Relaxed surfaces of Ca3AlN3 (P63/m)

Miller indices refer to the conventional cell with roughly a = 7.2 Å, c = 5.0 Å. A slab's termination, or an adsorbate's site, needn't be the most stable one. Unless it was free, the lattice is the bulk crystal's, which may come from another functional.

A (0001) slab (6 Al, 18 Ca and 18 N atoms), relaxed in r2SCAN:
42
Lattice="7.169 0 0 -3.5845 6.2085 0 0 0 27.5942" pbc="T T F"
Al 3.584 2.07 7.345
N 2.579 0.522 7.547
N 5.427 1.972 7.547
N 2.747 3.714 7.547
Ca 0.754 2.125 7.59
Ca -2.121 4.493 7.59
Ca 1.367 5.799 7.59
Ca 2.302 0.456 10.021
Ca 5.623 1.766 10.021
N 0.738 2.457 10.02
Ca 2.828 3.987 10.021
Al 0 4.139 10.007
N -1.826 4.341 10.02
N 1.088 5.619 10.02
N 2.52 0.577 12.542
N 5.41 1.894 12.542
Ca 0.745 2.176 12.533
N 2.824 3.738 12.542
Ca -2.072 4.475 12.533
Ca 1.327 5.765 12.533
Al 3.584 2.07 12.556
Al 0 4.139 15.038
Ca 2.257 0.443 15.061
Ca 5.656 1.733 15.061
N 0.76 2.471 15.052
Ca 2.84 4.032 15.061
N -1.825 4.315 15.052
N 1.065 5.632 15.052
N 2.497 0.589 17.574
N 5.41 1.867 17.574
Al 3.584 2.07 17.588
Ca 0.756 2.222 17.573
N 2.847 3.752 17.574
Ca -2.038 4.443 17.573
Ca 1.282 5.753 17.573
Ca 2.217 0.41 20.005
Ca 5.705 1.716 20.005
N 0.837 2.495 20.047
Ca 2.831 4.083 20.005
N -1.843 4.236 20.047
N 1.005 5.686 20.047
Al 0 4.139 20.249
